Relaxed point defects in Ge3CdO7 (P-1)

Each is one defect in a periodic cell, named by the atoms that it adds and removes. Nearby atoms may have rearranged, and its site needn't be the most stable one. Unless it was free, the lattice is the bulk crystal's, which may come from another functional.

One O vacancy (Cd8Ge24O55, charge +2), loosely relaxed in r2SCAN:
87
Lattice="-2.714 -7.8676 -5.6585 -8.0486 1.8029 5.8806 -7.5394 4.1853 -7.0267" pbc="T T T"
O -9.943 -3.48 -10.177
O -11.893 -1.643 -9.357
Cd -9.817 -1.279 -9.077
Ge -9.029 -4.274 -8.9
O -8.134 -2.864 -8.302
O -8.202 2.092 -8.161
O -5.587 -4.026 -7.544
Ge -7.486 0.449 -7.474
O -9.625 -4.892 -7.308
O -9.257 -0.103 -7.281
Ge -13.399 -2.966 -7.218
Ge -6.773 -2.764 -7.144
Ge -5.018 -5.654 -6.837
O -13.26 -1.292 -6.72
O -6.786 -1.075 -6.668
O -10.135 -2.554 -6.209
O -10.214 2.602 -6.17
Ge -16.777 -0.93 -5.928
Ge -11.911 1.817 -5.935
Ge -9.929 -0.87 -5.812
O -13.813 1.207 -5.754
O -7.571 -3.537 -5.68
O -7.096 1.278 -5.735
Ge -9.351 -4.094 -5.545
O -11.253 -4.754 -5.395
O -11.204 0.23 -5.312
O -4.639 -4.748 -5.123
O -8.836 -5.743 -4.866
O -15.367 -0.869 -4.829
O -8.67 -0.771 -4.546
Cd -9.478 4.038 -4.515
Ge -14.559 0.588 -4.241
Ge -7.534 0.538 -4.139
O -11.856 2.313 -4.137
O -5.298 2.407 -4.094
O -6.28 -6.509 -4.03
Cd -13.623 -2.304 -4.029
Cd -7.209 -2.463 -3.792
O -11.489 -1.839 -3.814
O -9.307 -3.62 -3.627
O -15.657 1.751 -3.463
Ge -5.386 -4.928 -3.401
Ge -12.902 3.506 -3.351
O -5.033 -2.928 -3.273
O -8.458 1.82 -3.344
O -6.356 -0.359 -3.167
Cd -11.335 0.308 -3.05
Cd -4.278 0.624 -3.144
O -13.538 -0.097 -3.017
O -13.002 -4.286 -2.907
O -11.885 4.857 -2.86
Ge -10.4 -2.574 -2.717
Cd -8.729 -5.62 -2.394
O -6.768 -4.499 -2.272
O -9.407 3.845 -2.176
O -9.465 -1.199 -2.1
O -3.348 -1.213 -1.993
O -13.669 2.888 -1.845
Ge -5.013 -1.921 -1.741
Ge -8.696 2.217 -1.522
O -10.469 1.534 -1.401
O -11.112 -3.23 -1.181
O -6.91 -2.133 -1.249
O -4.054 1.592 -1.126
O -13.993 5.276 -0.883
Ge -8.253 -0.984 -0.833
O -7.893 0.707 -0.774
Ge -2.03 -1.045 -0.721
O -4.719 -3.247 -0.57
O -1.582 0.644 -0.515
Ge -6.564 -4.036 -0.438
O -8.379 -4.317 -0.339
O -11.69 -0.719 -0.086
Ge -13.33 3.743 -0.093
O -11.497 4.193 -0.127
O -5.061 -0.761 0.046
Ge -11.313 0.99 0.074
Ge -10.907 -2.302 0.404
Ge -4.813 1.021 0.4
O -12.671 2.022 0.517
O -9.17 -1.516 0.612
O -10.181 1.109 1.437
O -10.274 -3.655 1.486
Ge -9.159 2.521 1.841
O -6.298 -0.001 2.403
Cd -8.458 -0.359 2.46
O -8.14 1.846 3.039

One Cd vacancy (Cd7Ge24O56, charge -2), loosely relaxed in r2SCAN:
87
Lattice="-2.714 -7.8676 -5.6585 -8.0486 1.8029 5.8806 -7.5394 4.1853 -7.0267" pbc="T T T"
O -10.066 -3.714 -9.944
O -11.904 -1.926 -9.279
Cd -9.708 -1.438 -9.31
Ge -9.03 -4.368 -8.747
O -8.112 -2.931 -8.244
O -7.91 2.071 -8.125
Ge -7.372 0.411 -7.61
O -5.69 -4.042 -7.459
O -9.175 -0.215 -7.442
O -9.715 -4.967 -7.185
Ge -13.419 -2.839 -7.212
Ge -6.857 -2.804 -6.981
O -13.23 -1.125 -6.923
Ge -5.066 -5.718 -6.799
O -6.643 -1.083 -6.748
O -10.23 -2.571 -6.191
Ge -16.574 -0.882 -6.199
O -10.014 2.487 -6.227
Ge -11.809 1.921 -6.121
O -4.307 -7.178 -5.955
Ge -9.952 -0.858 -5.974
O -13.694 1.252 -5.951
O -14.243 -3.487 -5.752
O -7.098 1.296 -5.737
O -7.68 -3.381 -5.501
O -11.22 0.262 -5.48
Ge -9.459 -4.054 -5.388
O -4.779 -4.774 -5.063
O -15.368 -0.763 -4.899
O -8.789 -5.656 -4.774
O -8.756 -0.724 -4.668
Ge -14.411 0.655 -4.402
Cd -9.519 3.744 -4.368
Ge -7.792 0.694 -4.188
O -11.809 2.394 -4.24
O -5.202 2.437 -3.993
O -6.315 -6.781 -3.939
Cd -13.705 -2.331 -3.88
O -11.557 -1.884 -3.803
Cd -7.101 -2.215 -3.612
O -4.928 -1.756 -3.574
Ge -5.349 -5.366 -3.454
O -9.362 -3.564 -3.523
O -15.508 1.718 -3.531
Ge -12.91 3.56 -3.43
O -3.079 -3.795 -3.32
O -8.893 1.761 -3.271
O -13.371 -0.069 -3.234
Cd -11.212 0.375 -3.148
O -6.742 0.025 -3.017
Cd -4.583 0.437 -2.873
O -13.149 -4.408 -2.795
O -11.937 4.922 -2.82
O -6.419 -4.227 -2.582
Ge -10.514 -2.549 -2.616
Cd -8.79 -5.596 -2.452
Ge -3.882 -2.504 -2.433
O -9.559 -1.127 -2.124
O -9.478 3.842 -1.986
O -2.901 -1.131 -1.934
O -13.548 2.886 -1.868
Ge -8.84 2.187 -1.359
O -7.094 -2.131 -1.285
O -10.621 1.563 -1.294
O -11.24 -3.172 -1.092
O -4.128 1.582 -0.961
O -4.561 -3.141 -0.868
Ge -8.392 -1.03 -0.76
O -14.039 5.27 -0.809
Ge -6.414 -3.79 -0.7
Ge -1.649 -1.02 -0.683
O -8.2 -4.413 -0.616
O -8.068 0.683 -0.62
O -11.735 -0.76 -0.111
Ge -13.315 3.767 -0.017
O -4.968 -0.789 0.065
Ge -11.447 0.943 0.181
O -8.587 3.057 0.46
O -9.227 -1.761 0.598
Ge -4.943 0.894 0.557
O -12.691 2.122 0.6
Ge -10.978 -2.288 0.679
O -10.347 -3.993 1.279
O -10.218 1.005 1.44
Ge -9.242 2.339 2.032
O -6.193 0.157 2.296
O -8.204 1.971 3.329

One Cd vacancy (Cd7Ge24O56, charge -1, atomic moments summing to 0.9 μB), loosely relaxed in r2SCAN:
87
Lattice="-2.714 -7.8676 -5.6585 -8.0486 1.8029 5.8806 -7.5394 4.1853 -7.0267" pbc="T T T"
O -10.043 -3.711 -9.964
O -11.91 -1.948 -9.298
Cd -9.714 -1.439 -9.259
Ge -8.995 -4.362 -8.776
O -8.086 -2.931 -8.256
O -7.981 2.045 -8.037
O -5.627 -4.068 -7.523
Ge -7.443 0.38 -7.52
O -9.245 -0.201 -7.375
O -9.694 -4.972 -7.223
Ge -13.459 -2.851 -7.242
Ge -6.79 -2.816 -7.036
O -13.218 -1.142 -6.954
Ge -4.899 -5.706 -6.885
O -6.681 -1.103 -6.681
O -10.216 -2.576 -6.224
Ge -16.587 -0.903 -6.197
O -10.158 2.624 -6.151
O -4.151 -7.202 -6.097
Ge -11.936 1.979 -6.058
Ge -10.035 -0.859 -5.906
O -13.752 1.231 -5.92
O -14.253 -3.506 -5.776
O -7.128 1.284 -5.679
O -7.623 -3.45 -5.56
Ge -9.413 -4.056 -5.459
O -11.242 0.344 -5.42
O -4.718 -4.797 -5.123
O -15.366 -0.792 -4.908
O -8.751 -5.695 -4.847
O -8.781 -0.752 -4.648
Ge -14.461 0.635 -4.353
Cd -9.509 3.767 -4.324
O -12.057 2.425 -4.203
Ge -7.832 0.664 -4.146
O -6.33 -6.703 -3.991
O -5.163 2.427 -3.994
Cd -13.629 -2.347 -3.948
O -11.488 -1.795 -3.857
Cd -7.098 -2.225 -3.662
O -9.35 -3.568 -3.58
O -4.936 -1.782 -3.581
Ge -5.281 -5.33 -3.492
O -15.547 1.693 -3.458
O -3.149 -3.831 -3.294
O -8.933 1.757 -3.263
Ge -13.097 3.588 -3.322
O -13.438 -0.11 -3.171
Cd -11.285 0.429 -3.101
O -6.764 0.012 -2.982
Cd -4.589 0.393 -2.965
O -11.979 4.904 -2.868
O -12.856 -4.381 -2.846
Ge -10.461 -2.502 -2.671
Cd -8.534 -5.495 -2.561
O -6.392 -4.231 -2.597
Ge -3.921 -2.518 -2.403
O -9.533 -1.096 -2.119
O -9.486 3.849 -1.989
O -2.964 -1.138 -1.874
O -13.605 2.858 -1.769
Ge -8.84 2.189 -1.378
O -7.104 -2.151 -1.301
O -10.627 1.582 -1.273
O -11.142 -3.156 -1.132
O -3.977 1.537 -1.135
O -4.614 -3.084 -0.818
Ge -8.366 -1.022 -0.755
O -14.036 5.249 -0.816
Ge -6.43 -3.789 -0.675
O -8.199 -4.428 -0.612
Ge -1.722 -1.053 -0.609
O -8.095 0.699 -0.589
O -11.713 -0.763 -0.099
Ge -13.332 3.751 0.005
O -5.182 -0.69 0.25
Ge -11.419 0.937 0.198
Ge -4.798 1.007 0.353
O -8.54 3.046 0.419
O -9.196 -1.731 0.626
O -12.682 2.101 0.61
Ge -10.929 -2.278 0.684
O -10.323 -3.973 1.295
O -10.223 1.002 1.498
Ge -9.109 2.268 1.962
O -6.6 0.156 2.517
O -7.974 1.797 3.206

One Ge vacancy (Cd8Ge23O56, charge -4), loosely relaxed in r2SCAN:
87
Lattice="-2.714 -7.8676 -5.6585 -8.0486 1.8029 5.8806 -7.5394 4.1853 -7.0267" pbc="T T T"
O -10.296 -3.829 -9.882
O -11.681 -1.714 -9.365
Cd -9.435 -1.442 -9.433
Ge -9.142 -4.392 -8.762
O -8.191 -3.021 -8.158
O -8.058 2.091 -8.08
O -5.618 -3.896 -7.567
O -12.118 -3.965 -7.506
Ge -7.337 0.396 -7.475
O -9.122 -0.267 -7.404
Ge -13.488 -2.869 -7.183
Ge -5.005 -5.559 -6.936
Ge -6.907 -2.864 -6.947
O -6.8 -6.128 -6.79
O -13.172 -1.16 -6.814
O -6.664 -1.172 -6.625
Ge -16.497 -0.802 -6.177
Ge -11.798 1.958 -6.173
O -10.042 2.626 -6.192
O -4.299 -7.059 -6.127
O -10.109 -2.65 -6.129
Ge -9.916 -0.926 -5.963
O -13.583 1.256 -5.994
O -14.356 -3.393 -5.708
O -7.217 1.287 -5.654
O -7.604 -3.577 -5.454
O -11.09 0.288 -5.525
Ge -9.409 -4.161 -5.31
O -4.739 -4.664 -5.083
O -15.608 -0.647 -4.713
O -8.724 -0.802 -4.628
O -11.906 2.409 -4.403
Cd -13.725 -1.579 -4.179
Ge -13.766 1.886 -4.18
O -6.223 -6.701 -4.086
Ge -7.844 0.662 -4.111
Cd -9.842 3.772 -4.149
O -5.366 2.371 -4.005
O -11.577 -1.739 -3.84
Cd -7.118 -2.295 -3.608
O -4.941 -1.784 -3.608
Ge -5.297 -5.331 -3.46
O -9.417 -3.61 -3.513
O -2.807 -3.568 -3.375
O -15.477 1.713 -3.375
O -13.263 0.436 -3.262
Cd -11.107 0.532 -3.195
O -8.974 1.705 -3.198
O -11.633 4.885 -3.011
O -13.015 -4.276 -2.863
O -6.808 -0.017 -2.916
Cd -4.628 0.444 -2.92
Ge -10.52 -2.486 -2.718
O -6.265 -4.153 -2.548
Ge -3.914 -2.518 -2.443
O -9.535 -1.109 -2.16
O -2.931 -1.109 -1.953
O -13.681 2.958 -1.677
O -6.995 2.808 -1.505
O -7.039 -2.147 -1.3
Ge -8.837 2.221 -1.317
O -11.22 -3.088 -1.17
O -10.628 1.665 -1.237
O -4.485 -3.138 -0.871
Ge -8.311 -1.021 -0.861
O -14.123 5.348 -0.833
O -8.106 -4.472 -0.62
Ge -6.376 -3.831 -0.629
Ge -1.736 -0.915 -0.628
O -8.157 0.683 -0.536
O -11.65 -0.717 -0.133
O -4.942 -0.667 -0.011
Ge -13.394 3.775 -0.024
Ge -11.455 0.985 0.185
Ge -4.8 1.029 0.371
O -9.17 -1.721 0.534
O -8.544 3.063 0.472
Ge -10.953 -2.274 0.62
O -12.688 2.131 0.669
O -6.113 2.042 0.927
O -10.371 -3.946 1.167
O -10.214 1.075 1.464
Ge -9.201 2.437 2.024
O -6.65 -0.63 2.335
Cd -8.792 -0.56 2.501
O -8.166 1.687 3.158
Cd -6.23 0.886 3.875

One Ge vacancy (Cd8Ge23O56, charge -3, atomic moments summing to 0.9 μB), loosely relaxed in r2SCAN:
87
Lattice="-2.714 -7.8676 -5.6585 -8.0486 1.8029 5.8806 -7.5394 4.1853 -7.0267" pbc="T T T"
O -10.263 -3.824 -9.886
O -11.694 -1.729 -9.377
Cd -9.466 -1.461 -9.421
Ge -9.128 -4.395 -8.752
O -8.185 -3.008 -8.161
O -8.08 2.077 -8.083
O -5.623 -3.897 -7.558
O -12.112 -3.964 -7.52
O -9.107 -0.275 -7.409
Ge -7.333 0.413 -7.437
Ge -13.481 -2.867 -7.205
Ge -4.976 -5.555 -6.926
Ge -6.91 -2.859 -6.938
O -13.157 -1.159 -6.857
O -6.637 -1.165 -6.645
O -4.243 -7.064 -6.154
Ge -16.474 -0.79 -6.155
Ge -11.812 1.958 -6.207
O -10.073 2.658 -6.18
O -10.135 -2.639 -6.122
Ge -9.923 -0.918 -5.966
O -13.597 1.246 -6.012
O -14.343 -3.388 -5.722
O -7.221 1.298 -5.637
O -7.619 -3.569 -5.454
O -11.081 0.319 -5.522
Ge -9.424 -4.159 -5.318
O -4.723 -4.666 -5.09
O -15.539 -0.601 -4.718
O -8.72 -0.806 -4.64
O -11.986 2.392 -4.401
Ge -13.792 1.779 -4.222
Cd -9.789 3.804 -4.159
O -6.212 -6.704 -4.104
Cd -13.76 -1.727 -4.11
Ge -7.858 0.659 -4.102
O -5.321 2.397 -3.997
O -11.583 -1.684 -3.807
Cd -7.124 -2.293 -3.612
O -4.947 -1.781 -3.624
Ge -5.295 -5.328 -3.477
O -9.457 -3.63 -3.516
O -2.797 -3.556 -3.365
O -15.457 1.73 -3.388
O -13.276 0.382 -3.253
Cd -11.11 0.53 -3.181
O -9.001 1.704 -3.206
O -11.641 4.845 -3.027
O -12.95 -4.236 -2.866
O -6.82 -0.004 -2.899
Cd -4.638 0.443 -2.928
Ge -10.518 -2.476 -2.715
O -6.268 -4.154 -2.569
Ge -3.924 -2.508 -2.453
O -9.516 -1.109 -2.167
O -2.962 -1.092 -1.929
O -13.691 2.981 -1.67
O -6.995 2.808 -1.504
O -7.042 -2.162 -1.31
Ge -8.848 2.223 -1.322
O -11.198 -3.077 -1.158
O -10.644 1.673 -1.24
O -4.055 1.721 -1.145
O -4.493 -3.133 -0.881
Ge -8.296 -1.013 -0.871
O -14.122 5.361 -0.798
Ge -6.386 -3.851 -0.66
O -8.112 -4.498 -0.63
Ge -1.746 -0.913 -0.622
O -8.174 0.69 -0.524
O -11.631 -0.714 -0.135
O -5.006 -0.658 0.039
Ge -13.386 3.785 -0.013
Ge -11.467 0.991 0.186
Ge -4.792 1.047 0.357
O -9.144 -1.707 0.544
O -8.551 3.064 0.459
Ge -10.931 -2.266 0.62
O -12.699 2.141 0.67
O -6.11 2.044 0.92
O -10.344 -3.93 1.188
O -10.242 1.096 1.48
Ge -9.189 2.436 2.013
O -6.646 -0.684 2.399
Cd -8.823 -0.552 2.495
O -8.159 1.603 3.104
Cd -6.229 0.914 3.933

One interstitial O atom (Cd8Ge24O57, charge -2), loosely relaxed in r2SCAN:
89
Lattice="-2.714 -7.8676 -5.6585 -8.0486 1.8029 5.8806 -7.5394 4.1853 -7.0267" pbc="T T T"
O -10.098 -3.71 -9.955
O -11.875 -1.877 -9.292
Cd -9.785 -1.479 -9.165
Ge -9.05 -4.412 -8.794
O -8.065 -3.058 -8.247
O -8.021 2.011 -8.199
Ge -7.482 0.339 -7.512
O -5.596 -4.016 -7.44
Ge -13.456 -2.924 -7.187
O -9.286 -0.093 -7.23
Ge -6.812 -2.803 -7.023
O -13.149 -1.226 -6.958
Ge -5.025 -5.691 -6.793
O -6.675 -1.1 -6.641
O -10.208 -2.571 -6.249
O -10.061 2.514 -6.232
O -4.139 -7.171 -6.108
Ge -16.539 -0.89 -6.15
Ge -11.876 1.914 -6.096
O -13.637 1.081 -6.028
Ge -10.04 -0.871 -5.844
O -14.262 -3.525 -5.704
O -7.169 1.272 -5.718
Ge -9.415 -4.029 -5.47
O -7.641 -3.386 -5.536
O -11.263 0.295 -5.383
O -11.318 -4.755 -5.275
O -4.689 -4.757 -5.049
O -8.762 -5.597 -4.897
O -15.294 -0.73 -4.91
O -8.779 -0.802 -4.591
Ge -14.484 0.795 -4.315
O -11.68 2.502 -4.256
O -14.274 2.567 -4.29
Cd -9.562 3.715 -4.318
Ge -7.819 0.63 -4.163
O -6.156 -6.821 -4.066
O -5.267 2.348 -4.019
Cd -13.717 -2.215 -3.914
O -11.532 -1.798 -3.846
Cd -7.056 -2.276 -3.679
O -9.411 -3.544 -3.567
O -4.907 -1.801 -3.604
Ge -5.331 -5.385 -3.48
Ge -12.973 3.528 -3.503
O -2.838 -3.645 -3.341
O -13.457 -0.032 -3.154
O -15.89 1.267 -3.232
O -8.889 1.72 -3.249
Cd -11.318 0.465 -3.1
O -6.787 -0.045 -2.964
O -13.079 -4.289 -2.822
Cd -4.63 0.418 -2.842
O -11.945 4.85 -2.797
O -6.444 -4.299 -2.596
Ge -10.505 -2.477 -2.648
Cd -8.744 -5.425 -2.445
Ge -3.87 -2.523 -2.438
O -9.562 -1.077 -2.105
O -2.917 -1.109 -1.951
O -9.469 3.821 -1.997
O -13.604 2.928 -1.811
O -7.019 2.882 -1.57
O -7.067 -2.209 -1.361
Ge -8.829 2.183 -1.375
O -10.623 1.579 -1.267
O -11.155 -3.158 -1.114
O -4.054 1.538 -0.961
O -4.521 -3.185 -0.901
Ge -8.279 -1.03 -0.873
O -14.076 5.274 -0.766
Ge -6.363 -3.878 -0.677
O -8.169 -4.431 -0.581
Ge -1.716 -1.016 -0.643
O -8.076 0.684 -0.551
O -11.652 -0.777 -0.109
Ge -13.346 3.719 -0.054
O -5.038 -0.79 0.077
Ge -11.454 0.932 0.189
O -9.104 -1.663 0.597
Ge -4.934 0.9 0.608
O -12.709 2.077 0.63
Ge -10.89 -2.289 0.679
O -10.278 -3.941 1.293
O -10.205 1.063 1.446
Ge -9.273 2.5 1.937
O -5.914 0.528 2.259
Cd -8.454 -0.365 2.377
O -8.175 1.785 3.045

One interstitial O atom (Cd8Ge24O57, charge -1, atomic moments summing to 0.9 μB), loosely relaxed in r2SCAN:
89
Lattice="-2.714 -7.8676 -5.6585 -8.0486 1.8029 5.8806 -7.5394 4.1853 -7.0267" pbc="T T T"
O -10.085 -3.683 -9.933
O -11.868 -1.845 -9.307
Cd -9.76 -1.446 -9.189
Ge -9.039 -4.38 -8.768
O -8.065 -2.999 -8.247
O -8.022 1.993 -8.162
O -5.611 -4.011 -7.446
Ge -7.442 0.346 -7.449
O -9.242 -0.171 -7.264
Ge -13.473 -2.901 -7.2
Ge -6.829 -2.817 -6.986
O -13.183 -1.201 -6.97
Ge -5.006 -5.679 -6.801
O -6.625 -1.116 -6.634
O -10.205 -2.597 -6.235
Ge -16.554 -0.882 -6.164
O -10.042 2.516 -6.208
O -4.136 -7.163 -6.086
Ge -11.843 1.903 -6.12
O -13.637 1.133 -6.041
Ge -10.029 -0.9 -5.854
O -14.266 -3.501 -5.712
O -7.161 1.272 -5.699
O -7.656 -3.41 -5.514
Ge -9.428 -4.061 -5.442
O -11.244 0.285 -5.417
O -11.304 -4.763 -5.268
O -4.695 -4.747 -5.048
O -15.303 -0.727 -4.922
O -8.739 -5.634 -4.848
O -8.766 -0.797 -4.603
Ge -14.426 0.76 -4.387
O -11.74 2.461 -4.26
O -14.41 2.609 -4.251
Cd -9.54 3.736 -4.319
Ge -7.82 0.633 -4.142
O -6.195 -6.824 -4.032
O -5.255 2.38 -3.997
Cd -13.697 -2.218 -3.903
O -11.514 -1.807 -3.857
Cd -7.06 -2.272 -3.674
O -4.907 -1.802 -3.603
Ge -5.349 -5.378 -3.487
O -9.425 -3.592 -3.547
Ge -12.97 3.499 -3.452
O -2.788 -3.594 -3.344
O -13.397 -0.001 -3.212
O -15.79 1.324 -3.242
O -8.897 1.734 -3.25
Cd -11.253 0.448 -3.117
O -6.787 -0.039 -2.944
Cd -4.624 0.423 -2.855
O -13.042 -4.283 -2.816
O -11.984 4.87 -2.808
O -6.47 -4.299 -2.605
Ge -10.499 -2.49 -2.649
Cd -8.753 -5.508 -2.46
Ge -3.872 -2.511 -2.432
O -9.552 -1.084 -2.123
O -9.486 3.841 -2.003
O -2.887 -1.115 -1.947
O -13.608 2.917 -1.793
O -7.007 2.881 -1.554
O -7.063 -2.198 -1.359
Ge -8.841 2.197 -1.374
O -10.637 1.602 -1.276
O -11.161 -3.151 -1.108
O -4.038 1.547 -0.978
O -4.519 -3.196 -0.907
Ge -8.279 -1.014 -0.881
O -14.093 5.276 -0.759
Ge -6.388 -3.863 -0.704
O -8.192 -4.437 -0.603
Ge -1.7 -1.009 -0.623
O -8.094 0.698 -0.554
O -11.655 -0.764 -0.116
O -4.987 -0.803 0.029
Ge -13.34 3.749 -0.019
Ge -11.473 0.949 0.172
O -9.109 -1.672 0.573
Ge -4.905 0.883 0.553
O -12.714 2.102 0.639
Ge -10.895 -2.279 0.663
O -10.275 -3.922 1.309
O -10.237 1.09 1.44
Ge -9.255 2.485 1.945
O -5.962 0.368 2.213
Cd -8.703 -0.419 2.432
O -8.175 1.721 3.042

One interstitial Cd atom (Cd9Ge24O56, charge +2), loosely relaxed in r2SCAN:
89
Lattice="-2.714 -7.8676 -5.6585 -8.0486 1.8029 5.8806 -7.5394 4.1853 -7.0267" pbc="T T T"
Cd -10.696 -3.53 -11.492
O -11.541 -2.211 -9.771
Cd -9.58 -1.215 -9.254
Ge -9.047 -4.498 -8.639
O -8.272 -2.915 -8.343
O -8.091 2.1 -8.158
O -12.162 -3.98 -7.557
O -5.678 -3.915 -7.47
Ge -7.429 0.467 -7.457
O -9.21 -0.133 -7.374
O -13.037 -1.128 -7.163
O -9.734 -4.989 -7.084
Ge -13.417 -2.83 -7.135
Ge -6.963 -2.775 -7.053
Ge -5.037 -5.582 -6.896
O -6.703 -1.081 -6.747
O -16.755 -2.437 -6.365
Ge -16.209 -0.748 -6.334
O -10.188 -2.51 -6.164
O -10.098 2.602 -6.193
Ge -11.876 1.98 -6.101
O -13.704 1.31 -6.004
Ge -10.006 -0.79 -5.882
O -7.13 1.361 -5.765
O -14.296 -3.377 -5.714
O -7.693 -3.419 -5.557
Ge -9.473 -4.044 -5.408
O -11.287 0.339 -5.444
O -4.621 -4.829 -5.154
O -11.356 -4.747 -5.206
O -15.173 -0.689 -4.937
O -8.838 -5.701 -4.774
O -8.726 -0.518 -4.685
Ge -14.285 0.757 -4.375
O -11.967 2.383 -4.193
Ge -7.91 1.014 -4.113
O -7.681 3.108 -4.084
O -5.11 2.565 -3.981
Cd -9.999 3.546 -4.019
O -6.402 -6.672 -3.901
Cd -13.662 -2.22 -3.875
O -4.902 -1.722 -3.923
Cd -7.129 -1.973 -3.836
O -11.505 -1.8 -3.82
Ge -5.202 -5.432 -3.572
O -9.349 -3.607 -3.551
O -15.478 1.79 -3.516
O -2.915 -3.661 -3.427
Ge -12.987 3.544 -3.287
O -13.368 0.015 -3.136
O -6.815 0.248 -2.999
Cd -11.226 0.368 -2.961
O -9.267 1.54 -3.03
Cd -4.652 0.475 -2.89
O -13.151 -4.267 -2.836
O -11.887 4.866 -2.817
O -5.778 -4.011 -2.682
Ge -10.449 -2.525 -2.681
Ge -4.138 -2.603 -2.62
Cd -8.903 -5.641 -2.528
O -9.45 -1.165 -2.171
O -3.171 -1.165 -2.054
O -13.636 2.961 -1.738
O -6.946 -2.114 -1.46
O -11.16 -3.207 -1.16
Ge -8.993 2.157 -1.235
O -10.785 1.694 -1.082
O -4.1 1.711 -1.055
O -4.479 -3.04 -0.86
Ge -8.233 -1.01 -0.899
O -7.975 -4.434 -0.843
Ge -6.226 -3.736 -0.789
Ge -1.966 -1.093 -0.802
O -1.712 0.642 -0.488
O -8.153 0.684 -0.47
O -11.556 -0.785 -0.242
Ge -13.328 3.797 0.055
O -5.052 -0.672 0.164
Ge -11.603 0.886 0.328
Ge -4.87 1.042 0.41
O -9.043 -1.759 0.54
Ge -10.856 -2.267 0.566
O -12.745 2.19 0.693
O -10.091 -3.973 1.19
O -10.248 1.023 1.489
Ge -9.351 2.474 1.97
Cd -8.577 -0.413 2.361
O -6.434 0.046 2.524
O -8.321 1.813 3.172

One interstitial Ge atom (Cd8Ge25O56, charge +4), loosely relaxed in r2SCAN:
89
Lattice="-2.714 -7.8676 -5.6585 -8.0486 1.8029 5.8806 -7.5394 4.1853 -7.0267" pbc="T T T"
O -10.028 -3.597 -9.906
O -11.956 -1.959 -9.334
Cd -9.805 -1.447 -9.104
Ge -9.017 -4.327 -8.743
O -7.987 -2.97 -8.217
O -8.19 2.037 -8.139
Ge -7.438 0.527 -7.512
Ge -13.477 -2.798 -7.265
O -8.963 -0.416 -7.211
Ge -4.906 -5.616 -6.902
Ge -6.829 -3.087 -6.911
O -13.151 -1.105 -6.94
O -6.753 -6.039 -6.764
O -6.307 -1.458 -6.36
O -10.285 2.731 -6.39
O -10.121 -2.645 -6.232
Ge -16.53 -0.938 -6.119
Ge -11.81 1.793 -6.086
O -4.318 -7.087 -6
O -13.666 1.299 -5.94
O -14.272 -3.422 -5.776
Ge -9.898 -0.993 -5.748
O -7.071 1.133 -5.69
O -7.678 -3.681 -5.473
Ge -4.778 -1.324 -5.452
O -11.061 0.282 -5.462
Ge -9.522 -4.116 -5.335
O -4.728 -4.723 -5.033
O -15.264 -0.791 -4.882
O -8.609 -0.857 -4.49
Cd -9.457 3.757 -4.491
Ge -14.38 0.651 -4.354
O -11.775 2.44 -4.284
Ge -7.734 0.629 -4.089
O -6.439 -6.763 -4.016
Cd -13.49 -2.216 -4.006
O -5.316 2.397 -4.019
O -11.328 -1.776 -3.927
O -5.116 -1.917 -3.756
Cd -7.37 -2.539 -3.569
Ge -5.405 -5.409 -3.486
O -9.437 -3.629 -3.442
O -15.515 1.688 -3.432
Ge -12.915 3.476 -3.364
O -8.748 1.821 -3.323
O -2.981 -3.704 -3.245
O -13.289 0.01 -3.202
Cd -11.17 0.497 -3.135
Cd -4.338 0.672 -3.007
O -13.038 -4.301 -2.912
O -6.593 0.06 -2.818
O -12.038 4.923 -2.836
O -6.392 -4.26 -2.556
Ge -10.434 -2.404 -2.569
Ge -3.978 -2.494 -2.487
Cd -8.976 -5.71 -2.352
O -3.098 -1.011 -2.085
O -9.535 3.916 -2.102
O -9.629 -0.936 -1.99
O -13.63 2.832 -1.778
O -13.493 -2.166 -1.629
Ge -8.828 2.395 -1.457
O -6.984 2.853 -1.539
O -7.209 -2.236 -1.331
O -10.389 1.486 -1.255
O -11.136 -3.169 -1.081
Ge -6.929 -0.537 -1.125
O -4.641 -2.996 -0.883
Ge -1.811 -0.872 -0.825
O -14.151 5.236 -0.771
Ge -6.455 -3.86 -0.693
O -8.2 -4.498 -0.579
O -8.115 0.63 -0.546
Ge -9.877 -0.038 -0.343
O -5.397 -0.402 -0.222
O -11.643 -0.696 -0.139
Ge -13.301 3.804 -0.001
Ge -4.879 1.226 0.334
O -8.625 3.104 0.39
O -9.369 -1.56 0.574
O -12.546 2.178 0.635
Ge -10.933 -2.462 0.769
O -6.262 2.108 0.934
O -10.119 0.866 1.305
O -10.237 -3.991 1.409
Ge -9.322 2.34 1.881
Cd -8.579 -0.558 2.444
O -6.463 -0.072 2.505
O -8.426 1.72 3.242
